Relaxed point defects in W2Se7Ga3 (P-6)

Each is one defect in a periodic cell, named by the atoms that it adds and removes. Nearby atoms may have rearranged, and its site needn't be the most stable one. Unless it was free, the lattice is the bulk crystal's, which may come from another functional.

Se in place of one Ga atom (Ga17Se43W12, charge +1), relaxed in r2SCAN+rVV10:
72
Lattice="9.8391 5.6806 0 0 11.3613 0 0 0 15.1721" pbc="T T T"
W 0.004 0.003 0.004
W 1.64 2.835 0.004
W 4.912 2.852 0.005
W 0.011 5.686 0.003
W 3.283 5.685 0.005
W 6.571 5.688 0.006
W 1.634 8.532 0.006
W 4.919 8.518 0.003
W 8.194 8.532 0.003
W 3.287 11.366 0.003
W 6.559 11.365 0.004
W 8.199 14.196 0.005
Se 3.282 1.895 1.681
Se 1.649 4.726 1.672
Se 4.93 4.748 1.676
Se 0.002 7.575 1.68
Se 3.271 7.579 1.673
Se 6.562 7.579 1.681
Se 9.83 7.579 1.673
Se 1.649 10.427 1.678
Se 4.926 10.408 1.674
Se 8.208 10.429 1.671
Se 6.548 13.259 1.671
Se 8.209 16.087 1.673
Se 4.388 3.801 5.23
Se 1.069 5.606 5.193
Se 7.645 5.664 5.214
Se 4.351 7.591 5.202
Se 0.855 9.143 5.188
Se 7.673 9.442 5.197
Se 7.638 13.196 5.19
Se 1.056 2.054 5.259
Se 4.654 11.457 5.257
Se 2.22 11.328 6.04
Ga 2.249 3.868 6.44
Ga 5.46 5.709 6.373
Ga 2.169 7.468 6.364
Ga 8.671 7.551 6.405
Ga 5.52 9.405 6.387
Ga 8.745 11.34 6.387
Ga 8.63 15.09 6.399
Ga 5.557 13.372 6.457
Ga 2.197 11.378 8.688
Ga 5.464 5.693 8.823
Ga 2.218 7.516 8.782
Ga 8.692 7.568 8.821
Ga 5.493 9.429 8.804
Ga 8.745 11.363 8.826
Ga 8.672 15.147 8.815
Ga 2.226 3.846 8.852
Ga 5.515 13.333 8.867
Se 1.114 1.865 9.826
Se 1.113 9.494 9.78
Se 4.345 11.371 9.819
Se 4.382 3.813 10.026
Se 1.082 5.697 9.998
Se 7.639 5.682 9.992
Se 4.371 7.582 9.974
Se 7.65 9.464 9.982
Se 7.682 13.244 10.027
Se 3.282 1.896 13.499
Se 1.651 4.726 13.509
Se 4.93 4.75 13.51
Se 0.004 7.579 13.5
Se 3.269 7.579 13.509
Se 6.562 7.577 13.5
Se 9.832 7.578 13.504
Se 1.646 10.425 13.503
Se 4.926 10.41 13.502
Se 8.208 10.429 13.507
Se 6.547 13.26 13.51
Se 8.208 16.087 13.51

Se in place of one Ga atom (Ga17Se43W12, charge -1), loosely relaxed in r2SCAN+rVV10:
72
Lattice="9.8391 5.6806 0 0 11.3613 0 0 0 15.1721" pbc="T T T"
Se 4.896 10.361 1.647
Se 1.619 4.696 1.668
Se 4.899 4.722 1.657
Se 3.242 7.549 1.654
Se 6.528 7.549 1.662
Se 9.794 7.548 1.662
Se 1.617 10.395 1.666
Se 8.175 10.398 1.666
Se 3.253 13.23 1.677
Se 6.521 13.229 1.668
Se 9.816 13.232 1.668
Se 8.174 16.06 1.663
Se 4.872 11.496 4.768
Se 1.129 2.037 4.961
Se 4.418 3.871 5.217
Se 1.155 5.756 5.215
Se 7.742 9.486 5.241
Se 7.706 5.753 5.277
Se 4.367 7.683 5.258
Se 7.814 13.408 5.251
Se 1.151 9.635 5.554
Ga 2.17 3.714 6.244
Ga 5.492 9.692 6.233
Ga 5.507 13.244 6.212
Ga 5.488 5.776 6.346
Ga 8.982 7.65 6.275
Ga 8.803 11.409 6.325
Ga 2.214 7.573 6.443
Ga 8.722 15.264 6.522
Se 2.563 10.896 6.977
Ga 2.18 3.739 8.695
Ga 8.786 7.601 8.719
Ga 5.445 9.552 8.676
Ga 5.406 13.253 8.666
Ga 5.463 5.729 8.773
Ga 8.753 11.383 8.759
Ga 2.159 7.57 8.865
Ga 8.675 15.162 8.934
Ga 2.041 11.204 9.267
Se 4.364 3.793 9.858
Se 1.096 5.608 9.928
Se 4.388 7.647 9.908
Se 7.637 9.486 9.864
Se 7.554 13.218 9.924
Se 1.061 1.92 10.029
Se 7.627 5.766 9.972
Se 4.38 11.389 9.986
Se 0.953 9.285 10.224
Se 1.614 4.693 13.496
Se 4.897 4.715 13.49
Se 3.236 7.544 13.481
Se 6.536 7.547 13.476
Se 9.799 7.551 13.497
Se 1.623 10.407 13.5
Se 4.896 10.382 13.489
Se 8.178 10.401 13.492
Se 3.252 13.231 13.49
Se 6.518 13.231 13.497
Se 9.808 13.224 13.491
Se 8.178 16.056 13.491
W 4.887 8.481 15.147
W 1.607 2.805 15.17
W 4.884 2.821 15.167
W 3.248 5.654 15.16
W 6.54 5.658 15.157
W 1.606 8.502 15.158
W 8.162 8.504 15.162
W 3.26 11.341 15.168
W 6.53 11.337 15.165
W 9.819 11.335 15.168
W 8.166 14.168 15.166
W 9.808 17.017 15.164

Se in place of one Ga atom (Ga17Se43W12, charge -3), loosely relaxed in r2SCAN+rVV10:
72
Lattice="9.8391 5.6806 0 0 11.3613 0 0 0 15.1721" pbc="T T T"
W 1.547 2.691 0.021
W 3.187 5.536 0.017
W 6.484 5.538 0.016
W 1.547 8.38 0.014
W 4.828 8.362 0.015
W 8.106 8.384 0.021
W 3.213 11.228 0.017
W 6.472 11.219 0.022
W 9.761 11.22 0.016
W 8.114 14.049 0.016
W 4.834 14.064 0.019
W 9.747 16.902 0.016
Se 1.556 4.579 1.699
Se 4.84 4.602 1.687
Se 3.179 7.429 1.694
Se 6.473 7.428 1.699
Se 9.741 7.429 1.695
Se 4.841 10.249 1.689
Se 1.569 10.287 1.671
Se 8.12 10.282 1.695
Se 3.196 13.117 1.7
Se 6.47 13.111 1.699
Se 9.757 13.111 1.699
Se 8.12 15.938 1.695
Se 0.974 9.339 4.717
Se 4.728 11.587 4.76
Se 1.187 2.134 4.951
Se 4.454 3.961 5.287
Se 1.205 5.839 5.268
Se 7.768 5.851 5.259
Se 4.4 7.809 5.289
Se 7.709 9.588 5.291
Se 7.7 13.456 5.318
Ga 9.037 7.748 6.247
Ga 2.174 3.831 6.267
Ga 5.554 5.893 6.336
Ga 2.128 7.989 6.31
Ga 5.382 9.866 6.272
Ga 8.83 11.506 6.293
Ga 5.447 13.265 6.27
Ga 9.042 15.312 6.272
Se 2.38 10.958 7.156
Ga 2.241 3.872 8.713
Ga 5.556 5.864 8.743
Ga 8.939 7.703 8.699
Ga 2.17 7.819 8.744
Ga 5.485 9.753 8.717
Ga 8.84 11.495 8.723
Ga 5.485 13.323 8.72
Ga 8.973 15.302 8.726
Ga 2.326 11.406 9.358
Se 4.457 3.933 9.842
Se 4.426 7.782 9.829
Se 7.741 9.579 9.828
Se 7.722 13.421 9.813
Se 1.179 5.788 9.884
Se 7.768 5.827 9.851
Se 1.17 2.097 10.105
Se 4.643 11.538 10.242
Se 1.071 9.441 10.276
Se 1.556 4.579 13.514
Se 4.839 4.599 13.521
Se 3.183 7.427 13.509
Se 6.476 7.429 13.511
Se 9.739 7.433 13.52
Se 1.568 10.29 13.531
Se 4.844 10.253 13.522
Se 8.117 10.28 13.52
Se 3.196 13.12 13.514
Se 6.468 13.11 13.515
Se 9.754 13.109 13.506
Se 8.118 15.94 13.511

Se in place of one Ga atom (Ga17Se43W12, charge -2, atomic moments summing to 0.6 μB), loosely relaxed in r2SCAN+rVV10:
72
Lattice="9.8391 5.6806 0 0 11.3613 0 0 0 15.1721" pbc="T T T"
W 1.546 2.69 0.017
W 3.187 5.536 0.016
W 6.482 5.538 0.016
W 1.546 8.381 0.015
W 4.828 8.365 0.022
W 8.105 8.382 0.017
W 3.208 11.226 0.016
W 6.471 11.217 0.019
W 9.761 11.219 0.013
W 8.112 14.049 0.015
W 4.829 14.064 0.016
W 9.747 16.899 0.012
Se 1.555 4.578 1.692
Se 4.839 4.6 1.685
Se 3.178 7.428 1.695
Se 6.474 7.429 1.698
Se 9.74 7.427 1.687
Se 1.564 10.287 1.672
Se 4.839 10.258 1.694
Se 8.121 10.28 1.687
Se 3.194 13.117 1.695
Se 6.465 13.111 1.691
Se 9.754 13.109 1.694
Se 8.119 15.939 1.691
Se 0.95 9.341 4.809
Se 1.153 2.161 4.933
Se 4.532 11.576 5.051
Se 1.195 5.819 5.243
Se 7.74 5.838 5.233
Se 4.454 3.953 5.278
Se 4.419 7.798 5.261
Se 7.707 9.596 5.26
Se 7.668 13.403 5.254
Ga 9.013 7.727 6.234
Ga 2.176 3.826 6.265
Ga 5.543 5.886 6.336
Ga 2.151 7.89 6.284
Ga 5.479 9.762 6.336
Ga 8.831 11.502 6.301
Ga 5.487 13.34 6.35
Ga 8.93 15.273 6.261
Se 2.442 10.979 7.022
Ga 2.257 3.892 8.706
Ga 8.921 7.713 8.689
Ga 2.216 7.793 8.72
Ga 8.844 11.509 8.734
Ga 8.912 15.311 8.716
Ga 5.554 5.872 8.751
Ga 5.535 9.708 8.77
Ga 5.542 13.377 8.786
Ga 2.372 11.481 9.265
Se 4.454 3.957 9.871
Se 1.194 5.811 9.871
Se 7.764 5.84 9.857
Se 4.431 7.772 9.868
Se 7.779 9.587 9.863
Se 7.762 13.43 9.872
Se 1.169 2.105 10.061
Se 1.113 9.519 10.132
Se 4.651 11.54 10.205
Se 1.556 4.58 13.511
Se 4.839 4.6 13.52
Se 3.184 7.429 13.514
Se 6.471 7.43 13.512
Se 9.739 7.431 13.515
Se 1.565 10.285 13.526
Se 4.84 10.252 13.524
Se 8.116 10.279 13.518
Se 3.194 13.117 13.511
Se 6.465 13.109 13.514
Se 9.754 13.111 13.506
Se 8.115 15.939 13.51

Se in place of one W atom (Ga18Se43W11, charge -2), loosely relaxed in r2SCAN+rVV10:
72
Lattice="9.8391 5.6806 0 0 11.3613 0 0 0 15.1721" pbc="T T T"
W 1.621 2.891 0.001
W 4.887 2.853 0
W 0.004 5.711 0
W 3.269 5.662 0
W 6.437 5.676 0.002
W 1.712 8.505 -0.001
W 4.935 8.509 0
W 8.184 8.585 -0.001
Se 0.108 10.732 0.003
W 3.411 11.347 0
W 6.547 11.365 0
W 8.123 14.163 0.002
Se 3.239 1.895 1.653
Se 4.876 4.721 1.709
Se 8.078 4.712 1.693
Se 1.625 4.75 1.683
Se 3.3 7.543 1.677
Se 0 7.615 1.67
Se 6.58 7.581 1.662
Se 9.818 7.642 1.675
Se 4.977 10.378 1.704
Se 8.209 10.459 1.674
Se 6.508 13.248 1.682
Se 1.845 10.368 1.774
Se 1.09 1.89 5.196
Se 4.368 3.78 5.227
Se 1.086 5.687 5.226
Se 7.647 5.684 5.213
Se 4.376 7.573 5.221
Se 1.084 9.469 5.218
Se 7.647 9.463 5.221
Se 4.367 11.364 5.22
Se 7.653 13.255 5.221
Ga 2.175 3.778 6.363
Ga 5.468 5.678 6.368
Ga 2.185 7.583 6.367
Ga 8.751 7.573 6.364
Ga 5.463 9.471 6.372
Ga 2.178 11.369 6.37
Ga 8.74 11.361 6.37
Ga 5.465 13.252 6.375
Ga 8.741 15.153 6.369
Ga 2.177 3.774 8.798
Ga 5.472 5.673 8.799
Ga 2.189 7.581 8.8
Ga 8.757 7.57 8.804
Ga 5.465 9.47 8.807
Ga 2.181 11.362 8.808
Ga 8.742 11.359 8.805
Ga 5.472 13.245 8.808
Ga 8.745 15.149 8.804
Se 4.367 3.779 9.94
Se 1.092 5.682 9.941
Se 4.379 7.565 9.947
Se 1.095 1.891 9.973
Se 7.652 5.682 9.954
Se 1.087 9.46 9.955
Se 7.652 9.459 9.951
Se 4.367 11.361 9.961
Se 7.659 13.254 9.959
Se 1.839 10.372 13.4
Se 3.24 1.895 13.519
Se 4.878 4.721 13.465
Se 8.078 4.713 13.484
Se 1.625 4.751 13.489
Se 3.3 7.543 13.495
Se 6.58 7.579 13.51
Se 9.817 7.642 13.496
Se 4.977 10.38 13.468
Se 8.209 10.46 13.498
Se 6.509 13.25 13.492
Se 9.837 13.296 13.503

Se in place of one W atom (Ga18Se43W11, charge -4), loosely relaxed in r2SCAN+rVV10:
72
Lattice="9.8391 5.6806 0 0 11.3613 0 0 0 15.1721" pbc="T T T"
W 4.8 3.013 0
W 6.497 5.686 0.012
W 3.239 5.765 0.017
W 1.431 8.539 0.004
W 8.19 8.525 0
W 4.989 8.597 0.006
W 9.801 11.421 0.002
Se 3.22 1.987 1.643
Se 3.197 7.713 1.63
Se 1.536 10.431 1.633
Se 6.396 13.243 1.614
Se 8.128 4.709 1.675
Se 1.606 4.787 1.667
Se 4.854 4.838 1.723
Se 6.564 7.562 1.68
Se 9.8 7.588 1.675
Se 8.212 10.426 1.666
Se 9.711 13.266 1.716
Se 5.175 10.26 1.991
Se 1.017 5.934 4.916
Se 1.052 1.742 5.026
Se 7.694 9.467 5.225
Se 4.135 3.869 5.318
Se 7.564 5.662 5.278
Se 4.416 7.599 5.259
Se 1.102 9.505 5.252
Se 4.374 11.424 5.306
Se 7.538 13.326 5.265
Ga 8.82 7.548 6.32
Ga 2.161 7.569 6.307
Ga 8.832 11.426 6.269
Ga 5.369 5.634 6.443
Ga 5.507 9.51 6.369
Ga 2.155 11.44 6.397
Ga 5.321 13.424 6.443
Ga 8.739 15.155 6.37
Ga 1.588 3.838 6.465
Ga 2.592 3.347 8.734
Ga 2.261 7.459 8.742
Ga 9.014 11.276 8.692
Ga 8.923 7.549 8.751
Ga 5.555 9.48 8.786
Ga 2.203 11.352 8.832
Ga 8.818 15.105 8.801
Ga 5.537 5.613 8.881
Ga 5.543 13.336 8.866
Se 1.326 5.504 9.845
Se 7.781 9.45 9.845
Se 7.755 5.683 9.909
Se 4.447 7.591 9.922
Se 1.176 9.353 9.909
Se 4.434 11.369 9.911
Se 7.832 13.141 9.884
Se 1.094 1.744 10.109
Se 4.72 3.788 10.27
Se 5.175 10.248 13.184
Se 3.222 1.996 13.515
Se 8.119 4.713 13.502
Se 1.612 4.802 13.509
Se 4.847 4.858 13.485
Se 6.562 7.555 13.505
Se 9.798 7.589 13.491
Se 1.534 10.426 13.534
Se 8.216 10.424 13.504
Se 6.396 13.245 13.549
Se 9.717 13.265 13.455
Se 3.198 7.706 13.562
W 1.549 2.907 15.168
W 9.727 5.715 15.17
Se 3.853 11.014 15.167
W 6.518 11.252 15.169
W 8.108 14.181 15.169

Se in place of one W atom (Ga18Se43W11, charge -1, atomic moments summing to 0.8 μB), loosely relaxed in r2SCAN+rVV10:
72
Lattice="9.8391 5.6806 0 0 11.3613 0 0 0 15.1721" pbc="T T T"
W 1.622 2.892 0.001
W 4.888 2.852 0
W 0.005 5.714 0
W 3.269 5.681 0
W 6.447 5.667 0.001
W 1.713 8.498 0
W 4.938 8.507 0.001
W 8.206 8.6 -0.002
Se 0.063 10.687 0
W 3.405 11.359 0
W 6.554 11.37 0
W 8.123 14.158 0.001
Se 9.82 7.64 1.647
Se 3.246 1.898 1.66
Se 4.874 4.723 1.703
Se 8.062 4.691 1.713
Se 1.631 4.76 1.682
Se 0.002 7.611 1.674
Se 3.304 7.55 1.682
Se 6.59 7.576 1.658
Se 4.981 10.382 1.694
Se 8.21 10.471 1.678
Se 6.508 13.248 1.682
Se 1.832 10.377 1.751
Se 1.094 1.889 5.208
Se 4.369 3.779 5.231
Se 1.088 5.684 5.23
Se 7.649 5.682 5.219
Se 4.378 7.573 5.228
Se 1.087 9.464 5.222
Se 7.648 9.462 5.221
Se 4.367 11.362 5.222
Se 7.655 13.251 5.222
Ga 2.177 3.778 6.369
Ga 5.47 5.677 6.371
Ga 2.185 7.581 6.371
Ga 8.75 7.573 6.367
Ga 5.466 9.472 6.372
Ga 2.18 11.364 6.37
Ga 8.74 11.358 6.372
Ga 5.468 13.25 6.371
Ga 8.742 15.15 6.369
Ga 2.178 3.777 8.801
Ga 5.47 5.676 8.801
Ga 2.186 7.583 8.8
Ga 8.752 7.571 8.804
Ga 5.464 9.47 8.804
Ga 2.177 11.363 8.803
Ga 8.742 11.358 8.802
Ga 5.467 13.251 8.802
Ga 8.744 15.151 8.801
Se 4.368 3.78 9.942
Se 1.092 5.685 9.94
Se 4.376 7.569 9.946
Se 7.649 9.461 9.95
Se 4.366 11.363 9.95
Se 7.655 13.253 9.95
Se 1.094 1.89 9.965
Se 7.65 5.681 9.953
Se 1.085 9.463 9.952
Se 1.831 10.378 13.421
Se 3.245 1.898 13.512
Se 4.875 4.723 13.47
Se 8.061 4.691 13.461
Se 1.631 4.76 13.49
Se 0.001 7.611 13.498
Se 3.305 7.55 13.491
Se 6.589 7.575 13.513
Se 9.821 7.638 13.525
Se 4.981 10.382 13.478
Se 8.21 10.473 13.493
Se 6.508 13.248 13.491

Se in place of one W atom (Ga18Se43W11, charge +1, atomic moments summing to 0.9 μB), relaxed in r2SCAN+rVV10:
72
Lattice="9.8391 5.6806 0 0 11.3613 0 0 0 15.1721" pbc="T T T"
W 9.724 16.941 0.002
Se 9.828 7.527 1.642
Se 3.219 7.61 1.629
Se 1.521 10.364 1.632
Se 3.199 2.051 1.717
Se 1.599 4.784 1.699
Se 4.875 4.768 1.673
Se 6.589 7.505 1.71
Se 5.01 10.243 1.714
Se 8.201 10.378 1.682
Se 6.485 13.219 1.676
Se 9.749 13.222 1.691
Se 8.109 16.028 1.685
Se 1.135 1.909 5.226
Se 4.402 3.794 5.221
Se 1.116 5.693 5.237
Se 7.679 5.695 5.231
Se 4.407 7.583 5.222
Se 1.125 9.473 5.226
Se 7.678 9.473 5.239
Se 4.403 11.379 5.225
Se 7.68 13.268 5.223
Ga 2.223 3.801 6.376
Ga 5.492 5.688 6.372
Ga 2.22 7.587 6.373
Ga 8.787 7.581 6.374
Ga 5.487 9.482 6.375
Ga 2.217 11.37 6.373
Ga 8.766 11.38 6.376
Ga 5.495 13.271 6.375
Ga 8.779 15.158 6.371
Ga 2.221 3.803 8.807
Ga 5.49 5.692 8.804
Ga 2.222 7.591 8.803
Ga 8.783 7.58 8.807
Ga 5.484 9.482 8.807
Ga 2.215 11.368 8.81
Ga 8.765 11.381 8.808
Ga 5.495 13.27 8.806
Ga 8.779 15.159 8.803
Se 1.118 5.698 9.942
Se 7.677 5.691 9.946
Se 7.677 9.472 9.941
Se 1.133 1.908 9.953
Se 4.403 3.795 9.955
Se 4.407 7.583 9.959
Se 1.121 9.469 9.953
Se 4.402 11.379 9.956
Se 7.68 13.271 9.956
Se 3.194 2.046 13.447
Se 6.594 7.507 13.447
Se 5.015 10.245 13.446
Se 1.594 4.78 13.462
Se 4.876 4.766 13.481
Se 9.829 7.523 13.529
Se 3.224 7.606 13.517
Se 1.523 10.352 13.519
Se 8.202 10.375 13.483
Se 6.484 13.218 13.483
Se 9.74 13.212 13.465
Se 8.12 16.029 13.475
W 4.89 2.906 15.165
W 1.573 2.953 15.167
W 3.223 5.691 15.163
W 6.522 5.666 15.163
W 4.994 8.396 15.164
W 1.49 8.491 15.152
W 8.17 8.482 15.169
W 6.594 11.308 15.167
W 9.792 11.346 15.168
Se 3.85 11.675 15.168
W 8.125 14.158 15.166

One interstitial Ga atom (Ga43Se98W28, charge +3), relaxed in r2SCAN+rVV10:
169
Lattice="0 0 15.1721 16.3986 -5.6806 0 13.1189 11.3613 0" pbc="T T T"
W 11.471 -2.859 0.026
W 14.753 -2.833 0.024
W 18.039 -2.841 0.012
W 0 0.002 0.023
W 3.297 0.002 0.012
W 9.845 0.002 0.017
W 13.114 0.002 0.022
W 16.396 0.001 0.015
W 4.903 2.845 0.007
W 8.2 2.829 0.01
W 11.466 2.844 0.014
W 14.755 2.835 0.018
W 21.309 2.825 0.012
W 24.592 2.84 0.015
W 18.027 2.852 0.014
W 6.567 5.687 0.007
W 13.131 5.687 0.018
W 16.399 5.678 0.02
W 19.688 5.675 0.018
W 22.961 5.674 0.023
W 26.251 5.684 0.026
W 11.483 8.514 0.018
W 14.758 8.529 0.02
W 18.035 8.506 0.016
W 21.313 8.52 0.017
Se 13.119 -3.786 1.701
Se 16.393 -3.78 1.687
Se 4.926 -0.965 1.681
Se 11.478 -0.959 1.687
Se 8.201 -0.946 1.68
Se 14.76 -0.934 1.691
Se 18.037 -0.949 1.679
Se 21.295 -0.922 1.657
Se 3.275 1.892 1.69
Se 6.545 1.869 1.656
Se 9.839 1.891 1.694
Se 13.102 1.9 1.685
Se 16.395 1.894 1.691
Se 19.657 1.893 1.679
Se 22.955 1.896 1.689
Se 8.224 4.736 1.658
Se 11.489 4.748 1.678
Se 14.763 4.726 1.688
Se 18.043 4.742 1.688
Se 21.321 4.714 1.685
Se 24.606 4.735 1.69
Se 27.888 4.724 1.691
Se 9.835 7.577 1.681
Se 13.123 7.577 1.695
Se 16.388 7.572 1.688
Se 19.677 7.569 1.692
Se 22.942 7.567 1.691
Se 14.772 10.428 1.685
Ga 6.561 3.791 3.68
Se 7.66 -1.911 5.25
Se 14.211 -1.902 5.246
Se 10.932 0 5.25
Se 14.203 1.899 5.24
Se 17.487 3.78 5.243
Se 14.204 5.685 5.24
Se 20.771 5.669 5.241
Se 27.329 5.68 5.238
Se 10.946 7.582 5.248
Se 17.502 7.577 5.238
Se 24.055 7.569 5.239
Se 14.223 9.469 5.241
Se 17.494 -3.787 5.255
Se 4.391 0.022 5.263
Se 17.48 0.005 5.257
Se 20.786 1.864 5.266
Se 10.907 3.785 5.264
Se 24.054 3.779 5.258
Se 7.673 1.874 5.402
Se 4.36 3.777 5.406
Se 7.661 5.701 5.411
Ga 15.294 -3.798 6.391
Ga 12.028 -1.903 6.386
Ga 2.192 -0.004 6.397
Ga 15.282 0.006 6.389
Ga 12.026 1.895 6.401
Ga 18.581 1.899 6.397
Ga 15.297 3.79 6.388
Ga 21.86 3.782 6.398
Ga 12.027 5.682 6.397
Ga 18.582 5.677 6.386
Ga 25.147 5.688 6.39
Ga 21.869 7.55 6.392
Ga 15.312 7.571 6.384
Ga 12.041 9.479 6.388
Ga 18.589 9.462 6.394
Ga 18.474 -1.89 6.454
Ga 8.802 -0.104 6.459
Ga 21.838 0.038 6.523
Ga 5.451 1.843 6.519
Ga 25.211 1.986 6.46
Ga 8.797 3.786 6.52
Ga 15.298 -3.795 8.827
Ga 12.022 -1.899 8.826
Ga 2.185 -0.01 8.837
Ga 15.288 0.003 8.825
Ga 12.03 1.893 8.842
Ga 18.58 1.899 8.838
Ga 15.298 3.791 8.824
Ga 21.861 3.788 8.838
Ga 12.027 5.679 8.837
Ga 18.581 5.675 8.821
Ga 25.146 5.684 8.828
Ga 15.311 7.57 8.819
Ga 21.867 7.559 8.83
Ga 12.032 9.476 8.828
Ga 18.586 9.458 8.835
Ga 18.568 -1.893 8.892
Ga 8.756 -0.026 8.894
Ga 21.853 0.01 8.944
Ga 5.467 1.872 8.939
Ga 8.765 3.788 8.938
Ga 8.762 7.59 8.894
Se 10.937 -3.789 9.974
Se 17.485 -3.804 9.987
Se 7.646 -1.925 9.996
Se 14.21 -1.901 9.967
Se 20.753 -1.906 10.036
Se 4.359 -0.03 10.015
Se 10.952 -0.002 9.997
Se 17.472 0.016 9.985
Se 7.675 1.873 10.037
Se 14.22 1.897 9.977
Se 20.758 1.919 10.019
Se 10.965 3.783 10.022
Se 17.482 3.786 9.97
Se 24.044 3.8 9.993
Se 7.661 5.7 10.037
Se 14.213 5.688 9.971
Se 20.762 5.679 9.974
Se 27.328 5.682 9.977
Se 10.964 7.58 9.996
Se 17.498 7.565 9.968
Se 14.215 9.454 9.972
Se 13.119 -3.788 13.525
Se 16.384 -3.786 13.527
Se 4.919 -0.972 13.509
Se 8.214 -0.952 13.512
Se 11.484 -0.965 13.531
Se 18.025 -0.956 13.506
Se 14.754 -0.94 13.524
Se 21.319 -0.934 13.513
Se 3.275 1.89 13.505
Se 6.547 1.887 13.518
Se 9.84 1.889 13.509
Se 13.107 1.894 13.526
Se 16.392 1.895 13.514
Se 19.657 1.906 13.507
Se 22.959 1.897 13.509
Se 8.212 4.726 13.517
Se 11.5 4.743 13.514
Se 14.766 4.725 13.523
Se 18.043 4.746 13.521
Se 21.326 4.724 13.524
Se 24.61 4.744 13.53
Se 27.886 4.729 13.528
Se 9.837 7.588 13.512
Se 13.126 7.579 13.515
Se 16.387 7.571 13.522
Se 19.68 7.566 13.515
Se 22.951 7.566 13.526
Se 14.765 10.425 13.525
W 6.56 -0.032 15.166
W 19.653 0.012 15.159
W 9.863 5.696 15.167
